Relaxed crystal structures

MgHfO3 (R3c), relaxed in HSE06:
{"group": "R3c", "cell": {"a": 5.265, "c": 14.211}, "sites": [["Mg", "6a", 0, 0, 0], ["Hf", "6a", 0, 0, 0.2106], ["O", "18b", 0.0351, 0.3617, 0.2745]]}

MgHfO3 (R-3), relaxed in HSE06:
{"group": "R-3", "cell": {"a": 5.307, "c": 14.13}, "sites": [["Mg", "6c", 0, 0, 0.3554], ["Hf", "6c", 0, 0, 0.1442], ["O", "18f", 0.3029, 0.0062, 0.2484]]}

MgZrO3 (R3c), relaxed in HSE06:
{"group": "R3c", "cell": {"a": 5.279, "c": 14.226}, "sites": [["Mg", "6a", 0, 0, 0], ["Zr", "6a", 0, 0, 0.2116], ["O", "18b", 0.0338, 0.363, 0.2733]]}

BaMg2O3 (Immm), relaxed in HSE06:
{"group": "Immm", "cell": {"a": 3.578, "b": 4.172, "c": 10.589}, "sites": [["Ba", "2a", 0, 0, 0], ["Mg", "4i", 0, 0, 0.309], ["O", "2c", 0.5, 0.5, 0], ["O", "4j", 0.5, 0, 0.2155]]}

MgZrO3 (R-3), relaxed in HSE06:
{"group": "R-3", "cell": {"a": 5.328, "c": 14.116}, "sites": [["Mg", "6c", 0, 0, 0.3548], ["Zr", "6c", 0, 0, 0.1421], ["O", "18f", 0.302, 0.005, 0.2486]]}
